Relaxed structures from a DFT study of the reaction Si-H* + SiH3(NiPr2) → Si-SiH3* + HNiPr2 (ligand exchange on a hydrogen-ended surface) on Si(111), with one H on each top Si atom

They can include metastable forms, forms that only their symmetry keeps from distorting, and reference structures, such as a clean host or a free molecule. Many lattices were held, and may come from another functional. Learned potentials proposed many of the starting structures, and made any amorphous part.

A slab (6 C, 35 H, 1 N and 55 Si atoms), relaxed in r2SCAN+rVV10 with the first 27 atoms held:
97
Lattice="11.531 0 0 -5.7655 9.9861 0 0 0 30" pbc="T T F"
H 1.922 1.11 6
H 5.766 1.11 6
H 9.609 1.11 6
H 0 4.438 6
H 3.844 4.438 6
H 7.687 4.438 6
H -1.922 7.767 6
H 1.922 7.767 6
H 5.766 7.767 6
Si 1.922 1.11 7.496
Si 5.766 1.11 7.496
Si 9.609 1.11 7.496
Si 0 4.438 7.496
Si 3.844 4.438 7.496
Si 7.687 4.438 7.496
Si -1.922 7.767 7.496
Si 1.922 7.767 7.496
Si 5.766 7.767 7.496
Si 0 0 8.28
Si 3.844 0 8.28
Si 7.687 0 8.28
Si -1.922 3.329 8.28
Si 1.922 3.329 8.28
Si 5.766 3.329 8.28
Si -3.844 6.658 8.28
Si 0 6.658 8.28
Si 3.844 6.658 8.28
Si 0.002 0.001 10.629
Si 7.687 0 10.62
Si -1.923 3.329 10.629
Si 1.921 3.327 10.628
Si 5.766 3.332 10.629
Si -0.001 6.654 10.625
Si 3.848 6.655 10.626
Si 7.686 6.656 10.631
Si -1.924 9.985 10.628
Si -0.001 2.22 11.417
Si 3.845 2.218 11.411
Si 7.687 2.215 11.408
Si -1.922 5.548 11.418
Si 1.925 5.548 11.405
Si 5.766 5.548 11.43
Si -3.843 8.874 11.418
Si 0.002 8.874 11.4
Si 3.843 8.876 11.399
Si 0.003 8.872 13.743
Si 3.841 8.876 13.743
Si -0.001 2.219 13.771
Si 3.842 2.216 13.76
Si 7.684 2.212 13.755
Si -1.924 5.546 13.771
Si 1.927 5.548 13.753
Si 5.766 5.548 13.789
Si -3.843 8.874 13.77
Si 1.923 1.108 14.526
Si 5.763 1.099 14.513
Si 9.605 1.102 14.517
Si 0.007 4.444 14.518
Si 3.839 4.432 14.529
Si 7.691 4.423 14.527
Si -1.912 7.77 14.52
Si 1.924 7.767 14.512
Si 5.756 7.778 14.525
H 1.928 1.108 16.023
H 5.756 1.079 16.007
H 9.599 1.079 16.013
H 3.813 4.42 16.024
H 7.706 4.37 16.019
H 0.029 4.463 16.012
H -1.869 7.794 16.013
H 1.924 7.77 16.01
H 5.713 7.834 16.016
H -3.709 6.721 17.159
H 9.582 3.293 17.294
H 5.684 5.624 17.529
H 7.302 2.255 17.766
H 5.77 3.135 17.82
H -1.939 5.576 18.219
Si 6.95 6.073 18.166
C -1.627 3.474 18.322
H -0.537 3.556 18.33
C 6.526 2.633 18.435
N 7.804 4.724 18.791
H 6.048 1.781 18.929
H 9.637 2.6 18.923
C -2.26 4.752 18.871
H 6.573 7.123 19.159
C 7.114 3.607 19.455
H 5.251 4.639 19.905
H 7.865 3.068 20.044
C -1.759 5.059 20.283
H -0.669 5.146 20.3
C 6.046 4.098 20.43
H -2.187 5.996 20.648
H 5.577 3.256 20.947
H -2.038 4.263 20.982
H 6.478 4.769 21.176

A slab (6 C, 35 H, 1 N and 55 Si atoms), relaxed in r2SCAN+rVV10 with the first 27 atoms held:
97
Lattice="11.531 0 0 -5.7655 9.9861 0 0 0 30" pbc="T T F"
H 1.922 1.11 6
H 5.766 1.11 6
H 9.609 1.11 6
H 0 4.438 6
H 3.844 4.438 6
H 7.687 4.438 6
H -1.922 7.767 6
H 1.922 7.767 6
H 5.766 7.767 6
Si 1.922 1.11 7.496
Si 5.766 1.11 7.496
Si 9.609 1.11 7.496
Si 0 4.438 7.496
Si 3.844 4.438 7.496
Si 7.687 4.438 7.496
Si -1.922 7.767 7.496
Si 1.922 7.767 7.496
Si 5.766 7.767 7.496
Si 0 0 8.28
Si 3.844 0 8.28
Si 7.687 0 8.28
Si -1.922 3.329 8.28
Si 1.922 3.329 8.28
Si 5.766 3.329 8.28
Si -3.844 6.658 8.28
Si 0 6.658 8.28
Si 3.844 6.658 8.28
Si 0.003 0.002 10.628
Si 3.842 0 10.626
Si 7.685 0.011 10.621
Si 1.92 3.327 10.627
Si 5.77 3.336 10.632
Si 9.601 3.33 10.631
Si -0.007 6.646 10.624
Si 3.857 6.652 10.628
Si 7.686 6.651 10.632
Si -0.004 2.221 11.417
Si 3.846 2.221 11.406
Si 7.683 2.222 11.432
Si -1.927 5.544 11.431
Si 1.929 5.55 11.395
Si -3.842 8.872 11.417
Si 0.004 8.869 11.382
Si 3.839 8.878 11.386
Si 5.773 5.547 11.45
Si 1.936 5.544 13.74
Si 0.003 8.866 13.719
Si 3.837 8.884 13.726
Si -0.006 2.223 13.773
Si 3.845 2.218 13.755
Si 7.678 2.288 13.787
Si -1.992 5.502 13.785
Si 5.847 5.504 13.816
Si -3.839 8.874 13.774
Si 1.922 1.113 14.52
Si 5.772 1.094 14.482
Si 9.584 1.113 14.499
Si 3.864 4.443 14.507
Si -0.005 4.462 14.487
Si -1.903 7.744 14.491
Si 1.924 7.765 14.491
Si 5.748 7.766 14.486
Si 7.706 4.413 14.803
H 5.718 1.02 15.976
H 1.931 1.116 16.021
H 9.596 1.067 16.002
H 3.809 4.417 16.01
H 0.046 4.486 15.986
H -1.837 7.792 15.991
H 1.922 7.774 15.992
H 5.677 7.878 15.986
H -3.754 6.9 16.817
H 7.844 4.265 17.06
H 5.622 5.66 17.193
H -1.656 3.024 17.346
H 7.189 2.092 17.441
H 5.705 3.04 17.548
H -1.897 5.514 17.495
Si 6.901 6.153 17.722
C 6.5 2.575 18.138
N 7.865 4.629 18.1
C -1.4 3.585 18.248
H -0.337 3.827 18.19
C -2.191 4.879 18.341
H 6.049 1.804 18.767
C 7.217 3.597 19.002
H 6.709 6.888 18.993
H -1.542 2.943 19.122
H 8.039 3.105 19.525
H 5.415 4.674 19.578
C -1.949 5.615 19.646
H -0.882 5.823 19.746
H -2.482 6.568 19.69
C 6.293 4.214 20.041
H -2.25 5.006 20.505
H 5.932 3.421 20.701
H 6.798 4.964 20.654

A slab (6 C, 35 H, 1 N and 55 Si atoms), relaxed in r2SCAN+rVV10 with the first 27 atoms held:
97
Lattice="11.531 0 0 -5.7655 9.9861 0 0 0 30" pbc="T T F"
H 1.922 1.11 6
H 5.766 1.11 6
H 9.609 1.11 6
H 0 4.438 6
H 3.844 4.438 6
H 7.687 4.438 6
H -1.922 7.767 6
H 1.922 7.767 6
H 5.766 7.767 6
Si 1.922 1.11 7.496
Si 5.766 1.11 7.496
Si 9.609 1.11 7.496
Si 0 4.438 7.496
Si 3.844 4.438 7.496
Si 7.687 4.438 7.496
Si -1.922 7.767 7.496
Si 1.922 7.767 7.496
Si 5.766 7.767 7.496
Si 0 0 8.28
Si 3.844 0 8.28
Si 7.687 0 8.28
Si -1.922 3.329 8.28
Si 1.922 3.329 8.28
Si 5.766 3.329 8.28
Si -3.844 6.658 8.28
Si 0 6.658 8.28
Si 3.844 6.658 8.28
Si 0.002 0 10.627
Si 3.844 -0.001 10.629
Si 7.687 -0.001 10.627
Si -1.92 3.328 10.627
Si 1.921 3.329 10.627
Si 5.768 3.329 10.627
Si -3.843 6.656 10.628
Si 0.001 6.66 10.628
Si 3.846 6.655 10.626
Si 0.002 2.219 11.415
Si 3.844 2.22 11.407
Si 7.691 2.218 11.409
Si -1.918 5.547 11.412
Si 1.923 5.548 11.411
Si 5.767 5.547 11.417
Si -3.843 8.875 11.414
Si 0.001 8.877 11.421
Si 3.846 8.875 11.404
Si 0.003 2.217 13.766
Si 3.842 2.221 13.753
Si 7.688 2.22 13.756
Si -1.926 5.54 13.761
Si 1.923 5.546 13.76
Si 5.772 5.542 13.769
Si -3.843 8.873 13.764
Si -0.001 8.879 13.775
Si 3.848 8.873 13.751
Si 1.928 1.106 14.522
Si 5.764 1.119 14.518
Si 9.609 1.104 14.512
Si 0.001 4.438 14.524
Si 3.844 4.436 14.524
Si 7.69 4.429 14.545
Si -1.924 7.758 14.524
Si 1.929 7.766 14.517
Si 5.766 7.764 14.524
H 1.941 1.107 16.019
H 9.613 1.087 16.007
H 5.763 1.157 16.011
H 0.012 4.445 16.02
H 3.836 4.43 16.02
H -1.934 7.751 16.018
H 1.955 7.765 16.014
H 5.757 7.775 16.021
Si 7.719 4.414 16.886
H -0.411 9.237 17.322
H 7.633 0.022 17.397
H 8.901 3.653 17.365
H 6.478 3.806 17.424
H 7.828 5.813 17.378
H 9.416 1.325 18.116
H 0.652 8.079 18.143
N 7.484 0.633 18.195
C -0.044 8.909 18.3
H 4.912 1.538 18.429
H 3.835 8.863 18.363
C 8.78 0.826 18.86
H -0.902 8.534 18.865
C 6.393 0.083 19.021
C 3.702 9.499 19.244
C 5.375 1.172 19.35
H 4.69 9.684 19.677
H 5.851 2.021 19.843
H 8.187 2.705 19.758
H 4.588 0.788 20.007
H 3.116 8.941 19.981
H 1.034 9.682 19.968
C 8.659 1.764 20.051
H 9.65 1.986 20.456
H 8.067 1.321 20.857

A slab (6 C, 35 H, 1 N and 55 Si atoms), relaxed in r2SCAN+rVV10 with the first 27 atoms held:
97
Lattice="11.531 0 0 -5.7655 9.9861 0 0 0 30" pbc="T T F"
H 1.922 1.11 6
H 5.765 1.11 6
H 9.609 1.11 6
H 0 4.438 6
H 3.844 4.438 6
H 7.687 4.438 6
H -1.922 7.767 6
H 1.922 7.767 6
H 5.766 7.767 6
Si 1.922 1.11 7.496
Si 5.765 1.11 7.496
Si 9.609 1.11 7.496
Si 0 4.438 7.496
Si 3.844 4.438 7.496
Si 7.687 4.438 7.496
Si -1.922 7.767 7.496
Si 1.922 7.767 7.496
Si 5.766 7.767 7.496
Si 0 0 8.28
Si 3.844 0 8.28
Si 7.687 0 8.28
Si -1.922 3.329 8.28
Si 1.922 3.329 8.28
Si 5.766 3.329 8.28
Si -3.844 6.657 8.28
Si 0 6.657 8.28
Si 3.844 6.657 8.28
Si 0.001 -0.001 10.627
Si 7.688 -0.001 10.629
Si -1.921 3.328 10.628
Si 1.924 3.329 10.627
Si 5.767 3.327 10.629
Si -3.843 6.657 10.628
Si 0 6.658 10.625
Si 3.844 6.656 10.626
Si -1.922 9.985 10.628
Si 0.003 2.219 11.41
Si 3.844 2.218 11.413
Si 7.69 2.217 11.418
Si -1.919 5.548 11.411
Si 1.921 5.548 11.411
Si 5.766 5.547 11.411
Si -3.843 8.875 11.416
Si 0.001 8.875 11.412
Si 3.846 8.874 11.411
Si 0.005 2.219 13.758
Si 3.844 2.219 13.763
Si 7.693 2.216 13.771
Si -1.918 5.549 13.76
Si 5.766 5.548 13.761
Si 1.918 5.551 13.76
Si -3.841 8.876 13.768
Si 0.002 8.875 13.762
Si 3.848 8.872 13.759
Si 1.924 1.109 14.528
Si 5.766 1.107 14.52
Si 9.621 1.103 14.517
Si 0 4.436 14.525
Si 3.84 4.441 14.514
Si 7.691 4.442 14.515
Si -1.918 7.766 14.527
Si 1.925 7.769 14.526
Si 5.768 7.765 14.528
H 1.923 1.114 16.024
H 5.753 1.096 16.014
H 9.642 1.091 16.008
H -0.002 4.434 16.02
H 3.825 4.449 16.008
H 7.693 4.464 16.008
H -1.915 7.763 16.022
H 1.926 7.77 16.022
H 5.763 7.762 16.023
H 8.897 3.107 17.49
H 7.564 0.797 17.584
H 6.743 2.816 17.572
H 5.53 4.967 17.607
H 4.266 2.754 17.683
H 8.996 0.1 18.341
H -1.275 2.316 18.288
H 7.099 5.119 18.423
C 8.063 0.634 18.544
H 4.986 1.357 18.51
C 4.879 2.444 18.536
C 9.311 2.839 18.467
C 6.248 3.12 18.503
C 6.117 4.642 18.473
H -2.007 3.763 19.011
H 1.656 9.984 19.159
C 8.341 1.958 19.256
H 5.605 5.006 19.37
H 4.341 2.71 19.451
N 7.1 2.659 19.609
H 8.83 1.713 20.21
Si 6.914 3.196 21.228
H 5.497 3.561 21.473
H 7.744 4.383 21.593
H 7.318 2.096 22.139

A slab (6 C, 35 H, 1 N and 55 Si atoms), relaxed in r2SCAN+rVV10 with the first 27 atoms held:
97
Lattice="11.531 0 0 -5.7655 9.9861 0 0 0 30" pbc="T T F"
H 1.922 1.11 6
H 5.765 1.11 6
H 9.609 1.11 6
H 0 4.438 6
H 3.844 4.438 6
H 7.687 4.438 6
H -1.922 7.767 6
H 1.922 7.767 6
H 5.766 7.767 6
Si 1.922 1.11 7.496
Si 5.765 1.11 7.496
Si 9.609 1.11 7.496
Si 0 4.438 7.496
Si 3.844 4.438 7.496
Si 7.687 4.438 7.496
Si -1.922 7.767 7.496
Si 1.922 7.767 7.496
Si 5.766 7.767 7.496
Si 0 0 8.28
Si 3.844 0 8.28
Si 7.687 0 8.28
Si -1.922 3.329 8.28
Si 1.922 3.329 8.28
Si 5.766 3.329 8.28
Si -3.844 6.657 8.28
Si 0 6.657 8.28
Si 3.844 6.657 8.28
Si 0.002 0 10.627
Si 3.842 0.001 10.629
Si 7.688 0 10.623
Si -1.921 3.33 10.63
Si 1.924 3.327 10.628
Si 5.768 3.328 10.629
Si -3.842 6.657 10.631
Si -0.003 6.655 10.626
Si 3.846 6.654 10.626
Si 0.002 2.219 11.413
Si 3.846 2.219 11.418
Si 7.69 2.216 11.413
Si -1.921 5.548 11.426
Si 1.921 5.547 11.406
Si 5.768 5.547 11.417
Si -3.843 8.876 11.418
Si 0.002 8.876 11.402
Si 3.844 8.874 11.401
Si 0.003 8.875 13.747
Si 3.844 8.871 13.746
Si 0.003 2.217 13.762
Si 3.847 2.22 13.772
Si 7.694 2.214 13.763
Si -1.921 5.549 13.783
Si 1.918 5.548 13.753
Si 5.769 5.546 13.769
Si -3.843 8.877 13.771
Si 1.924 1.11 14.529
Si 5.772 1.102 14.519
Si 9.617 1.098 14.515
Si 0.005 4.434 14.527
Si 3.839 4.445 14.518
Si 7.689 4.43 14.529
Si -1.913 7.776 14.525
Si 1.923 7.766 14.513
Si 5.76 7.768 14.523
H 1.921 1.113 16.025
H 5.776 1.074 16.015
H 9.628 1.072 16.008
H 0.025 4.429 16.023
H 7.676 4.396 16.022
H 3.818 4.466 16.012
H -1.879 7.818 16.018
H 1.924 7.768 16.009
H 5.726 7.784 16.016
H 5.812 3.262 17.264
H 7.562 6.731 17.338
H -1.835 5.594 17.598
H 8.063 2.205 17.698
H 9.602 3.068 17.788
C 5.485 3.398 18.298
H 4.395 3.479 18.304
H 5.796 5.503 18.289
Si -3.087 6.006 18.285
C 8.845 2.546 18.382
H 9.316 1.668 18.835
N 7.582 4.627 18.83
H 5.75 2.497 18.86
C 6.115 4.65 18.905
H -2.684 6.978 19.345
C 8.267 3.479 19.445
H -1.387 4.466 19.929
H 7.513 2.921 20.012
C 5.608 4.89 20.328
H 4.518 4.969 20.344
C -2.19 3.918 20.436
H 6.028 5.812 20.737
H -1.734 3.05 20.919
H 5.89 4.065 20.99
H -2.611 4.567 21.207

A slab (6 C, 35 H, 1 N and 55 Si atoms), relaxed in r2SCAN+rVV10 with the first 27 atoms held:
97
Lattice="11.531 0 0 -5.7655 9.9861 0 0 0 30" pbc="T T F"
H 1.922 1.11 6
H 5.765 1.11 6
H 9.609 1.11 6
H 0 4.438 6
H 3.844 4.438 6
H 7.687 4.438 6
H -1.922 7.767 6
H 1.922 7.767 6
H 5.766 7.767 6
Si 1.922 1.11 7.496
Si 5.765 1.11 7.496
Si 9.609 1.11 7.496
Si 0 4.438 7.496
Si 3.844 4.438 7.496
Si 7.687 4.438 7.496
Si -1.922 7.767 7.496
Si 1.922 7.767 7.496
Si 5.766 7.767 7.496
Si 0 0 8.28
Si 3.844 0 8.28
Si 7.687 0 8.28
Si -1.922 3.329 8.28
Si 1.922 3.329 8.28
Si 5.766 3.329 8.28
Si -3.844 6.657 8.28
Si 0 6.657 8.28
Si 3.844 6.657 8.28
Si 7.686 0.001 10.624
Si -1.921 3.33 10.629
Si 1.924 3.329 10.626
Si 5.768 3.33 10.629
Si -3.841 6.655 10.631
Si 0.002 6.655 10.628
Si 3.848 6.655 10.627
Si -5.763 9.984 10.625
Si -1.923 9.985 10.628
Si 0.003 2.218 11.405
Si 3.845 2.219 11.41
Si 7.69 2.216 11.415
Si -1.918 5.548 11.42
Si 1.926 5.547 11.415
Si 5.769 5.547 11.423
Si -3.843 8.874 11.417
Si 0.002 8.875 11.407
Si 3.843 8.876 11.4
Si 3.843 8.874 13.744
Si 0.006 2.216 13.751
Si 3.844 2.22 13.758
Si 7.692 2.218 13.766
Si -1.918 5.546 13.773
Si 1.928 5.546 13.766
Si 5.773 5.548 13.778
Si -3.843 8.875 13.77
Si 0.003 8.876 13.754
Si 1.925 1.109 14.523
Si 5.765 1.107 14.515
Si 9.62 1.102 14.509
Si 0.008 4.43 14.52
Si 3.849 4.435 14.53
Si 7.695 4.433 14.534
Si -1.915 7.77 14.526
Si 1.925 7.769 14.519
Si 5.758 7.774 14.522
H 1.922 1.117 16.019
H 5.745 1.102 16.009
H 9.649 1.085 16.004
H 0.02 4.408 16.015
H 3.843 4.424 16.026
H 7.712 4.409 16.031
H -1.893 7.793 16.02
H 1.928 7.779 16.015
H 5.715 7.811 16.013
H 8.018 2.027 17.334
H -1.713 5.674 17.356
H -3.894 6.846 17.354
H 6.063 3.445 17.847
H 5.582 5.761 18.003
H 6.772 1.18 18.257
C 7.517 1.979 18.304
H 9.521 3.424 18.344
C -1.583 5.499 18.426
Si 6.991 6.011 18.397
C 6.819 3.291 18.632
N 7.723 4.46 18.551
H -0.521 5.33 18.619
C -2.391 4.295 18.896
H -1.869 6.412 18.962
H 8.255 1.697 19.06
H 6.983 6.832 19.643
H 5.322 2.394 19.92
C 6.065 3.197 19.96
H 5.537 4.13 20.175
C -2.152 4.057 20.389
H -1.081 3.977 20.596
H 8.904 3.137 20.734
H 6.741 2.994 20.794
H -2.555 4.888 20.976

A slab (6 C, 35 H, 1 N and 55 Si atoms), relaxed in r2SCAN+rVV10 with the first 27 atoms held:
97
Lattice="11.531 0 0 -5.7655 9.9861 0 0 0 30" pbc="T T F"
H 1.922 1.11 6
H 5.766 1.11 6
H 9.609 1.11 6
H 0 4.438 6
H 3.844 4.438 6
H 7.687 4.438 6
H -1.922 7.767 6
H 1.922 7.767 6
H 5.766 7.767 6
Si 1.922 1.11 7.496
Si 5.766 1.11 7.496
Si 9.609 1.11 7.496
Si 0 4.438 7.496
Si 3.844 4.438 7.496
Si 7.687 4.438 7.496
Si -1.922 7.767 7.496
Si 1.922 7.767 7.496
Si 5.766 7.767 7.496
Si 0 0 8.28
Si 3.844 0 8.28
Si 7.687 0 8.28
Si -1.922 3.329 8.28
Si 1.922 3.329 8.28
Si 5.766 3.329 8.28
Si -3.844 6.658 8.28
Si 0 6.658 8.28
Si 3.844 6.658 8.28
Si 0 0 10.625
Si 3.844 0.001 10.626
Si 7.688 0 10.627
Si -1.922 3.329 10.629
Si 1.924 3.327 10.627
Si 5.768 3.329 10.631
Si -0.002 6.659 10.624
Si 3.847 6.654 10.627
Si 7.685 6.655 10.63
Si 0.002 2.219 11.41
Si 3.846 2.219 11.417
Si 7.689 2.217 11.419
Si -1.92 5.549 11.413
Si 1.92 5.549 11.403
Si 5.766 5.545 11.43
Si -3.843 8.877 11.407
Si 0.001 8.877 11.41
Si 3.845 8.873 11.405
Si 1.919 5.548 13.749
Si 0.002 2.216 13.759
Si 3.848 2.219 13.769
Si 7.693 2.216 13.772
Si -1.92 5.548 13.764
Si 5.767 5.546 13.79
Si -3.843 8.88 13.754
Si 0.002 8.876 13.758
Si 3.846 8.87 13.751
Si 1.925 1.109 14.523
Si 5.77 1.105 14.529
Si 9.617 1.097 14.517
Si 0.004 4.435 14.518
Si 3.831 4.439 14.525
Si 7.697 4.435 14.531
Si -1.922 7.771 14.517
Si 1.924 7.764 14.517
Si 5.77 7.775 14.525
H 1.921 1.103 16.019
H 5.77 1.084 16.024
H 9.636 1.07 16.01
H 0.019 4.431 16.015
H 3.768 4.439 16.017
H 7.738 4.434 16.025
H -1.929 7.789 16.012
H 1.927 7.759 16.013
H 5.77 7.815 16.018
H -1.929 5.486 17.33
H 5.73 5.717 17.336
H 5.671 3.289 17.469
H 7.899 2.112 17.689
H 9.415 3.02 17.692
Si 5.9 4.546 18.229
C 8.707 2.484 18.328
C -1.902 5.812 18.373
H 7.65 6.593 18.36
H -1.435 6.8 18.41
H 9.218 1.62 18.763
N 7.506 4.592 18.829
H -1.259 5.124 18.93
C -3.311 5.87 18.959
H 4.819 4.611 19.259
C 8.145 3.402 19.412
H 6.344 2.238 19.776
H 8.981 3.755 20.027
C 7.196 2.642 20.335
C -3.289 6.377 20.401
H -2.8 7.353 20.464
H 7.706 1.796 20.803
H 7.226 6.473 20.794
H 6.808 3.295 21.121
H -2.738 5.69 21.051

A slab (20 H and 55 Si atoms), relaxed in r2SCAN+rVV10 with the first 27 atoms held:
75
Lattice="11.531 0 0 -5.7655 9.9861 0 0 0 30" pbc="T T F"
H 1.922 1.11 6
H 5.765 1.11 6
H 9.609 1.11 6
H 0 4.438 6
H 3.844 4.438 6
H 7.687 4.438 6
H -1.922 7.767 6
H 1.922 7.767 6
H 5.766 7.767 6
Si 1.922 1.11 7.496
Si 5.765 1.11 7.496
Si 9.609 1.11 7.496
Si 0 4.438 7.496
Si 3.844 4.438 7.496
Si 7.687 4.438 7.496
Si -1.922 7.767 7.496
Si 1.922 7.767 7.496
Si 5.766 7.767 7.496
Si 0 0 8.28
Si 3.844 0 8.28
Si 7.687 0 8.28
Si -1.922 3.329 8.28
Si 1.922 3.329 8.28
Si 5.766 3.329 8.28
Si -3.844 6.657 8.28
Si 0 6.657 8.28
Si 3.844 6.657 8.28
Si 0.001 0 10.627
Si 3.843 -0.001 10.628
Si -1.921 3.328 10.627
Si 1.923 3.327 10.629
Si 5.766 3.328 10.627
Si -3.842 6.657 10.628
Si 0.001 6.657 10.626
Si 3.845 6.657 10.627
Si 1.922 9.984 10.627
Si 0.001 2.22 11.414
Si 3.844 2.218 11.415
Si 7.688 2.216 11.411
Si -1.919 5.546 11.412
Si 1.924 5.547 11.412
Si 5.767 5.546 11.413
Si -3.844 8.875 11.416
Si 0.002 8.875 11.412
Si 3.846 8.876 11.411
Si 0.001 2.218 13.765
Si 3.845 2.219 13.767
Si 7.689 2.221 13.758
Si -1.921 5.546 13.761
Si 1.925 5.547 13.762
Si 5.77 5.546 13.763
Si -3.843 8.876 13.767
Si 0.005 8.877 13.762
Si 3.846 8.873 13.761
Si 1.923 1.109 14.527
Si 5.769 1.109 14.524
Si 9.61 1.106 14.522
Si 0.002 4.437 14.525
Si 3.846 4.438 14.526
Si 7.691 4.438 14.536
Si -1.917 7.767 14.523
Si 1.925 7.765 14.524
Si 5.768 7.765 14.527
H 1.923 1.11 16.023
H 5.774 1.105 16.019
H 9.611 1.097 16.017
H 0.004 4.441 16.021
H 3.836 4.438 16.02
H -1.91 7.772 16.019
H 1.926 7.764 16.019
H 5.764 7.766 16.022
Si 7.699 4.438 16.875
H 8.77 3.542 17.382
H 6.392 3.96 17.394
H 7.943 5.811 17.386

A slab (20 H and 55 Si atoms), relaxed in r2SCAN+rVV10 with the first 27 atoms held:
75
Lattice="11.531 0 0 -5.7655 9.9861 0 0 0 30" pbc="T T F"
H 1.922 1.11 6
H 5.765 1.11 6
H 9.609 1.11 6
H 0 4.438 6
H 3.844 4.438 6
H 7.687 4.438 6
H -1.922 7.767 6
H 1.922 7.767 6
H 5.766 7.767 6
Si 1.922 1.11 7.496
Si 5.765 1.11 7.496
Si 9.609 1.11 7.496
Si 0 4.438 7.496
Si 3.844 4.438 7.496
Si 7.687 4.438 7.496
Si -1.922 7.767 7.496
Si 1.922 7.767 7.496
Si 5.766 7.767 7.496
Si 0 0 8.28
Si 3.844 0 8.28
Si 7.687 0 8.28
Si -1.922 3.329 8.28
Si 1.922 3.329 8.28
Si 5.766 3.329 8.28
Si -3.844 6.657 8.28
Si 0 6.657 8.28
Si 3.844 6.657 8.28
Si 0 -0.001 10.627
Si 3.844 -0.001 10.628
Si -1.921 3.328 10.627
Si 1.923 3.327 10.628
Si 5.766 3.329 10.627
Si -3.842 6.656 10.628
Si 0.001 6.656 10.627
Si 3.845 6.657 10.628
Si 1.922 9.984 10.628
Si 0.001 2.22 11.412
Si 3.845 2.218 11.413
Si 7.688 2.217 11.412
Si -1.92 5.546 11.412
Si 1.925 5.547 11.414
Si 5.767 5.546 11.414
Si -3.844 8.875 11.413
Si 0.002 8.875 11.413
Si 3.846 8.876 11.413
Si 0.001 2.218 13.762
Si 3.845 2.219 13.765
Si 7.689 2.223 13.759
Si -1.922 5.545 13.761
Si 1.925 5.547 13.764
Si 5.771 5.545 13.764
Si -3.842 8.876 13.764
Si 0.005 8.877 13.764
Si 3.847 8.874 13.764
Si 1.923 1.109 14.525
Si 5.769 1.11 14.523
Si 9.61 1.108 14.522
Si 0.001 4.435 14.524
Si 3.847 4.438 14.526
Si 7.691 4.438 14.544
Si -1.918 7.766 14.523
Si 1.925 7.765 14.526
Si 5.77 7.765 14.526
H 1.923 1.11 16.021
H 5.771 1.109 16.019
H 9.613 1.107 16.018
H 0.001 4.434 16.02
H 3.843 4.433 16.02
H -1.918 7.769 16.019
H 1.926 7.764 16.021
H 5.771 7.768 16.022
Si 7.698 4.436 16.894
H 7.818 3.049 17.411
H 6.439 5.029 17.413
H -2.688 5.232 17.404

A slab (20 H and 55 Si atoms), relaxed in r2SCAN+rVV10 with the first 27 atoms held:
75
Lattice="11.531 0 0 -5.7655 9.9861 0 0 0 30" pbc="T T F"
H 1.922 1.11 6
H 5.766 1.11 6
H 9.609 1.11 6
H 0 4.438 6
H 3.844 4.438 6
H 7.687 4.438 6
H -1.922 7.767 6
H 1.922 7.767 6
H 5.766 7.767 6
Si 1.922 1.11 7.496
Si 5.766 1.11 7.496
Si 9.609 1.11 7.496
Si 0 4.438 7.496
Si 3.844 4.438 7.496
Si 7.687 4.438 7.496
Si -1.922 7.767 7.496
Si 1.922 7.767 7.496
Si 5.766 7.767 7.496
Si 0 0 8.28
Si 3.844 0 8.28
Si 7.687 0 8.28
Si -1.922 3.329 8.28
Si 1.922 3.329 8.28
Si 5.766 3.329 8.28
Si -3.844 6.658 8.28
Si 0 6.658 8.28
Si 3.844 6.658 8.28
Si -1.921 3.327 10.627
Si 1.922 3.326 10.628
Si 5.766 3.327 10.627
Si -3.842 6.656 10.628
Si 0.001 6.656 10.626
Si 3.845 6.656 10.627
Si -5.765 9.985 10.627
Si -1.922 9.985 10.628
Si 1.922 9.984 10.627
Si 0 2.219 11.414
Si 3.844 2.217 11.415
Si 7.688 2.216 11.412
Si -1.919 5.546 11.412
Si 1.924 5.547 11.412
Si 5.767 5.545 11.413
Si -3.844 8.875 11.415
Si 0.001 8.875 11.411
Si 3.846 8.875 11.411
Si 0.002 2.216 13.765
Si 3.846 2.218 13.768
Si 7.69 2.218 13.761
Si -1.92 5.544 13.763
Si 1.926 5.546 13.762
Si 5.772 5.544 13.763
Si -3.843 8.875 13.767
Si 0.004 8.874 13.76
Si 3.846 8.873 13.762
Si 1.924 1.109 14.529
Si 5.77 1.106 14.525
Si 9.611 1.105 14.525
Si 0.004 4.435 14.525
Si 3.848 4.437 14.525
Si 7.692 4.436 14.538
Si -1.918 7.765 14.524
Si 1.924 7.765 14.523
Si 5.768 7.763 14.526
H 1.924 1.109 16.024
H 5.773 1.098 16.02
H 9.611 1.099 16.02
H 0.009 4.439 16.021
H 3.84 4.438 16.019
H -1.91 7.769 16.019
H 1.924 7.763 16.018
H 5.763 7.766 16.021
Si 7.697 4.436 16.877
H 8.87 3.682 17.387
H 6.458 3.8 17.392
H 7.766 5.829 17.387
